Relaxed surfaces of Li2TeHfO6 (Pnn2)

Miller indices refer to the conventional cell with roughly a = 5.2 Å, b = 5.0 Å, c = 8.6 Å. A slab's termination, or an adsorbate's site, needn't be the most stable one. Unless it was free, the lattice is the bulk crystal's, which may come from another functional.

A (011) slab (6 Hf, 12 Li, 36 O and 6 Te atoms), relaxed in r2SCAN+rVV10 with the first 24 atoms held:
60
Lattice="5.2094 0 0 0 9.9717 0 0 0 27.678" pbc="T T F"
Li 2.605 1.88 11.597
Li 0 6.865 11.597
O 1.761 4.311 11.791
O 0.844 9.297 11.791
O 3.594 0.478 12.471
Hf 0 3.551 12.55
O 4.22 5.464 12.471
Hf 2.605 8.537 12.55
O 0.805 1.749 13.058
O 1.8 6.735 13.058
Te 0 0.037 13.389
Te 2.605 5.022 13.389
O 3.448 3.285 13.59
O 4.366 8.271 13.59
O 0.989 4.458 14.236
O 1.616 9.444 14.236
Li 2.605 1.696 14.335
Li 0 6.682 14.335
O 4.405 0.625 15.03
O 3.409 5.61 15.03
Li 0 4.419 15.887
Li 2.605 9.405 15.887
O 1.761 1.865 16.081
O 0.844 6.851 16.081
O 0.831 1.767 7.563
O 1.774 6.753 7.563
O 3.531 2.843 8.157
O 4.283 7.829 8.157
Hf 2.477 1.062 8.454
Hf 0.128 6.048 8.454
O 0.698 4.165 8.835
O 1.907 9.151 8.835
Te 5.123 2.455 9.092
Te 2.691 7.441 9.092
O 4.303 0.741 9.397
O 3.511 5.727 9.397
Li 2.565 4.139 9.906
Li 0.039 9.125 9.906
O 1.562 1.884 10.026
O 1.043 6.87 10.026
O 4.368 3.049 10.771
O 3.446 8.035 10.771
O 4.202 3.02 16.723
O 3.612 8.006 16.723
Hf 0.005 1.121 16.781
Hf 2.6 6.107 16.781
O 1.742 4.315 17.326
O 0.863 9.301 17.326
Te 2.585 2.625 17.725
Te 0.02 7.611 17.725
O 3.503 0.868 17.985
O 4.311 5.854 17.985
Li 5.056 4.034 18.38
Li 2.758 9.02 18.38
O 0.936 2.039 18.535
O 1.668 7.025 18.535
O 3.44 3.206 19.28
O 4.374 8.192 19.28
Li 4.541 1.684 19.552
Li 3.273 6.67 19.552

A (010) slab (6 Hf, 12 Li, 36 O and 6 Te atoms), relaxed in r2SCAN+rVV10 with the first 26 atoms held:
60
Lattice="5.2094 0 0 0 8.6625 0 0 0 29.6175" pbc="T T F"
O 3.448 2.964 12.14
O 0.989 4.303 12.12
O 3.409 5.697 12.239
O 0.805 1.366 12.439
O 0.844 7.295 12.538
O 3.594 8.634 12.558
Te 0 0.042 13.574
Li 2.605 1.952 13.574
Li 0 5.087 13.574
Hf 2.605 7.011 13.574
O 4.366 7.295 14.61
O 1.616 8.634 14.59
O 4.405 1.366 14.709
O 1.8 5.697 14.909
O 1.761 2.964 15.008
O 4.22 4.303 15.028
Li 2.605 0.756 16.044
Hf 0 2.68 16.044
Te 2.605 4.373 16.044
Li 0 6.284 16.044
O 3.448 2.964 17.079
O 0.989 4.303 17.059
O 3.409 5.697 17.178
O 0.805 1.366 17.378
O 0.844 7.295 17.477
O 3.594 8.634 17.497
O 0.711 1.413 7.677
O 0.801 7.202 7.748
O 3.466 8.597 7.684
Li 2.385 1.758 8.487
Te 5.112 0.085 8.599
Li 0.061 5.539 8.936
Hf 2.45 7.286 8.891
O 4.364 7.222 9.679
O 1.517 0.011 9.864
O 4.265 1.286 9.886
O 1.817 5.635 9.908
O 1.765 2.936 10.065
O 4.214 4.292 10.063
Hf 5.201 2.642 11.058
Te 2.6 4.352 11.102
Li 2.646 0.944 11.152
Li 5.066 6.351 11.24
Li 2.461 2.02 18.377
Te 5.205 0.021 18.515
Li 0.041 5.275 18.465
Hf 2.597 6.974 18.559
O 4.369 7.267 19.552
O 1.61 8.623 19.555
O 4.422 1.304 19.709
O 1.66 5.617 19.732
O 4.121 4.343 19.753
O 1.759 2.89 19.939
Li 2.666 1.208 20.682
Hf 5.054 2.955 20.727
Te 2.508 4.416 21.018
Li 4.99 6.089 21.13
O 3.406 2.87 21.87
O 0.861 4.266 21.933
O 3.315 5.744 21.941

A (112) slab (8 Hf, 16 Li, 48 O and 8 Te atoms), relaxed in r2SCAN+rVV10 with the first 34 atoms held:
80
Lattice="7.1786 0 0 -0.3821 11.2439 0 0 0 25.6939" pbc="T T F"
O 5.116 5.839 10.958
Li 5.288 2.647 11.129
O 0.006 7.552 11.075
Li 5.097 8.269 11.129
Te 0 0.032 11.292
Te -0.191 5.654 11.292
O 6.887 3.719 11.42
O 1.68 5.361 11.536
Hf 1.699 3.207 11.593
Hf 1.508 8.829 11.593
Li 3.589 0.582 11.747
Li 3.398 6.204 11.747
O 1.365 1.225 11.928
O 3.69 3.133 12.128
O 5.814 0.88 12.344
O 2.925 10.116 12.584
O 0.092 10.043 12.671
O 4.723 8.015 13.023
O 6.791 5.796 13.197
O 2.073 7.796 13.287
O 1.718 3.554 13.72
O 3.786 5.267 13.836
Li 1.89 0.362 13.89
Li 1.699 5.984 13.89
Te 3.589 3.369 14.053
Te 3.398 8.991 14.053
O 3.489 1.434 14.181
O 5.461 3.076 14.297
Hf 5.479 0.922 14.354
Hf 5.288 6.544 14.354
Li 0 3.919 14.508
Li -0.191 9.541 14.508
O 4.763 10.183 14.689
O 0.292 0.848 14.89
O 4.784 1.321 7.5
O 2.021 1.399 7.667
O 6.586 10.291 7.682
O 1.509 8.12 7.774
Li 6.808 8.494 7.834
O 5.019 7.52 8.234
Li 1.2 10.64 8.235
O 3.52 9.814 8.272
Te 3.453 2.138 8.54
O 4.511 3.731 8.479
Te 3.141 8.015 8.545
Li 0.6 2.177 8.639
O 3.071 6.082 8.649
Hf 5.18 11.024 8.653
Hf 5.036 5.561 8.955
Li 1.66 5.036 9.065
O -0.142 5.445 9.312
O 2.114 3.222 9.52
O 6.782 1.168 9.786
O 4.016 1.238 10.026
O 1.032 10.352 10.281
O 3.09 8.061 10.415
O 5.483 10.105 10.496
O 2.014 9.874 15.058
O 6.739 7.827 15.193
O 3.797 7.708 15.368
O 1.299 5.768 15.742
O 3.204 3.452 15.907
O 5.827 5.541 16.003
O 5.602 1.239 16.494
Li 3.763 1.783 16.744
Te 0.312 1.094 16.79
Te -0.066 6.824 16.796
O 2.19 0.755 16.944
Hf 1.928 9.877 17.095
Hf 1.959 4.573 17.207
O 0.556 2.838 17.323
O 1.28 8.019 17.371
Li 3.698 7.421 17.452
O -0.204 10.627 17.553
O 5.707 7.523 17.791
Li 5.405 9.405 17.828
O 3.582 9.622 17.843
O 3.376 5.443 18.038
Li 5.214 5.414 18.007
O 0.329 5.495 18.1

A (012) slab (8 Hf, 16 Li, 48 O and 8 Te atoms), relaxed in r2SCAN+rVV10 with the first 29 atoms held:
80
Lattice="5.2094 0 0 0 13.1384 0 0 0 27.6801" pbc="T T F"
Hf 0 3.624 11.488
Li 0 7.067 11.67
O 1.616 12.356 11.75
O 4.22 5.457 12.039
O 3.448 3.032 12.385
Li 2.605 1.287 12.569
O 0.844 9.302 12.647
Te 2.605 4.74 12.761
O 4.405 0.047 12.877
O 1.8 6.466 13.009
Hf 2.605 8.336 13.116
Li 2.605 11.78 13.298
O 0.989 3.93 13.378
O 3.594 10.17 13.667
O 4.366 7.745 14.013
Li 0 6 14.198
O 1.761 0.876 14.275
Te 0 9.453 14.39
O 3.409 4.76 14.505
O 0.805 11.179 14.637
Hf 0 13.049 14.745
Li 0 3.354 14.926
O 1.616 8.643 15.006
O 4.22 1.744 15.295
O 3.448 12.457 15.641
Li 2.605 10.712 15.826
O 0.844 5.589 15.904
Te 2.605 1.027 16.018
O 4.405 9.472 16.133
O 4.734 2.228 7.081
O 0.164 5.366 7.298
O 1.569 8.24 7.71
Te 0.253 3.622 7.954
Li 4.614 0.437 8.119
O 3.554 12.029 8.056
Li 4.848 10.721 8.236
Hf 5.16 7.215 8.282
O 1.967 3.343 8.489
O 4.117 8.98 8.504
O 3.336 6.648 9.039
Te 2.512 8.372 9.398
O 0.917 13.125 9.364
O 4.511 3.883 9.528
Li 2.81 4.896 9.535
O 1.725 10.083 9.688
Hf 2.633 11.988 9.702
Li 2.213 1.875 9.857
O 0.894 7.394 10.013
O 3.657 0.724 10.256
O 4.368 11.444 10.743
O 1.737 4.628 11.021
O 3.3 8.4 11.13
Li 0.155 9.933 11.065
Te 0.007 13.13 11.144
O 0.787 1.775 11.279
O 1.828 2.749 16.203
Li 2.055 7.432 16.307
Hf 2.583 4.573 16.438
O 1.012 0.125 16.552
O 3.577 6.462 16.839
O 4.333 4.03 17.359
O 1.724 10.553 17.488
Te 5.156 5.765 17.723
O 3.285 0.998 17.793
O 0.818 7.52 17.828
Hf 0.047 9.407 18.03
Li 4.988 13.084 18.027
O 1.606 4.972 18.287
O 4.246 11.249 18.377
Li 4.586 2.599 18.716
Li 2.794 7.089 18.87
O 3.56 8.933 19.117
Te 2.638 10.617 19.141
O 0.506 1.228 19.239
O 4.297 5.901 19.352
Hf 2.327 1.036 19.572
Li 2.957 4.475 19.74
O 1.125 9.755 19.818
O 3.108 2.683 20.07
O 2.5 12.151 20.176
